Relaxed surfaces of Th3Ca3F16 (P321)

Miller indices refer to the conventional cell with roughly a = 6.9 Å, c = 7.0 Å. A slab's termination, or an adsorbate's site, needn't be the most stable one. Unless it was free, the lattice is the bulk crystal's, which may come from another functional.

A (11-21) slab (12 Ca, 64 F and 12 Th atoms), relaxed in r2SCAN+rVV10 with the first 34 atoms held:
88
Lattice="9.8925 0 0 2.5879 9.548 0 0 0 27.7462" pbc="T T F"
F 1.494 1.424 11.714
Ca 9.123 2.04 11.738
Ca 4.356 8.272 11.738
Ca 6.688 5.117 11.868
Th 10.824 5.862 12.257
Th 8.489 8.913 12.257
F 3.569 0.165 12.398
Th 3.366 2.575 12.386
F 5.005 6.352 12.761
F 7.765 0.536 12.919
F 7.628 3.313 12.877
F 10.507 3.532 13.01
F 8.55 6.046 13.064
F 2.278 7.428 13.265
F 2.751 4.671 13.426
F 4.984 3.532 13.709
F 5.228 0.937 14.038
F 4.353 8.735 14.037
F 9.73 7.94 14.092
F 7.134 7.98 14.08
F 9.569 1.635 14.384
F 10.522 5.527 14.671
F 6.516 5.266 14.827
Ca 6.791 2.566 14.851
Ca 4.254 5.883 14.851
Ca 11.711 8.96 14.982
Th 3.366 0.156 15.371
Th 1.031 3.208 15.371
F 8.592 4.007 15.512
Th 8.389 6.418 15.499
F 7.44 0.647 15.874
F 2.896 4.379 16.032
F 2.758 7.156 15.991
F 5.637 7.374 16.124
F 7.596 2.932 7.706
F 7.071 0.095 7.82
F 4.291 0.534 8.007
F 1.736 3.672 8.142
F 2.594 6.826 8.078
F 0.024 0.015 8.182
F 8.503 6.597 8.399
Ca 6.762 7.89 8.847
Ca 1.651 1.383 8.926
Th 5.927 1.978 8.859
Ca 8.989 4.416 8.864
Th 3.392 4.919 9.117
F 5.242 6.263 9.213
Th 10.938 8.336 9.25
F 9.823 2.514 9.675
F 10.719 5.956 9.662
F 5.08 9.036 9.766
F 3.527 2.337 9.853
F 8.432 8.968 9.915
F 7.012 3.699 10.057
F 7.693 0.969 10.207
F 2.879 6.629 10.842
F 12.351 9.214 10.813
F 2.046 4.085 10.989
F 4.61 4.281 11.076
F 9.098 4.717 11.096
F 6.964 7.365 11.192
F 5.436 1.616 11.397
F 1.037 0.222 16.24
F 4.778 1.714 16.357
F 7.748 8.538 16.566
F 10.039 7.368 16.693
F 9.542 2.235 17.065
F 10.312 4.742 17.146
F 2.248 2.164 17.199
F 6.852 3.087 17.315
F 5.077 5.345 17.415
F 5.6 9.398 17.845
Ca 4.18 3.347 17.94
Ca 6.533 0.452 18.005
Ca 1.825 6.463 18.015
F 11.408 8.861 18.28
Th 6.159 7.071 18.431
Th 0.744 0.657 18.606
Th 8.574 3.983 18.586
F 3.851 7.703 18.659
F 2.898 4.812 18.906
F 5.195 1.796 19.067
F 8.297 1.643 19.2
F 7.865 8.27 19.159
F 10.53 2.816 19.381
F 9.764 5.623 19.443
F 6.843 5.19 19.617
F 1.543 0.226 20.492

A (11-20) slab (9 Ca, 48 F and 9 Th atoms), relaxed in r2SCAN+rVV10 with the first 26 atoms held:
66
Lattice="7.0489 0 0 0 12.0218 0 0 0 26.0311" pbc="T T F"
F 3.393 2.004 11.28
F 6.38 2.004 11.28
F 0.669 10.018 11.28
F 3.656 10.018 11.28
F 4.79 4.293 12.015
F 2.259 7.729 12.015
Th 0 4.09 12.39
F 2.259 4.516 12.401
F 4.79 7.506 12.401
Th 0 7.932 12.39
Th 0 0 12.532
F 4.79 0.223 12.896
F 2.259 11.799 12.896
F 1.164 2.038 13.119
F 5.885 9.984 13.119
Ca 3.524 2.088 13.545
Ca 3.524 9.934 13.545
Ca 3.524 6.011 13.691
F 5.885 2.432 13.801
F 1.164 9.59 13.801
F 5.885 5.617 13.861
F 1.164 6.405 13.861
F 0.669 4.007 14.751
F 3.656 4.007 14.751
F 3.393 8.015 14.751
F 6.38 8.015 14.751
F 0.201 3.991 7.704
F 6.848 8.031 7.704
F 2.226 2.183 8.654
F 4.823 9.838 8.654
Th 0.012 1.954 8.91
Th 7.037 10.068 8.91
F 4.824 1.693 8.954
Th 0 6.011 9.009
F 2.225 10.329 8.954
F 2.227 5.562 9.086
F 4.822 6.46 9.086
F 5.739 4.106 9.676
F 1.31 7.916 9.676
Ca 3.456 3.789 10.04
Ca 3.593 8.232 10.04
Ca 3.524 0 10.113
F 1.051 3.698 10.333
F 5.998 8.324 10.333
F 1.198 0.433 10.361
F 5.851 11.589 10.361
F 2.163 1.797 15.486
F 4.886 10.225 15.486
F 4.596 1.665 15.756
F 2.453 10.357 15.756
Th 6.923 1.843 15.99
Th 0 6.011 15.953
Th 0.126 10.178 15.99
F 5.828 4.067 16.572
F 1.221 7.954 16.572
F 2.057 5.463 16.674
F 4.992 6.558 16.674
Ca 3.262 3.445 16.836
Ca 3.787 8.577 16.836
F 1.175 0.041 17.055
Ca 3.524 0 17.117
F 5.874 11.981 17.055
F 1.047 3.061 17.462
F 6.002 8.961 17.462
F 3.681 1.87 18.223
F 3.368 10.152 18.223
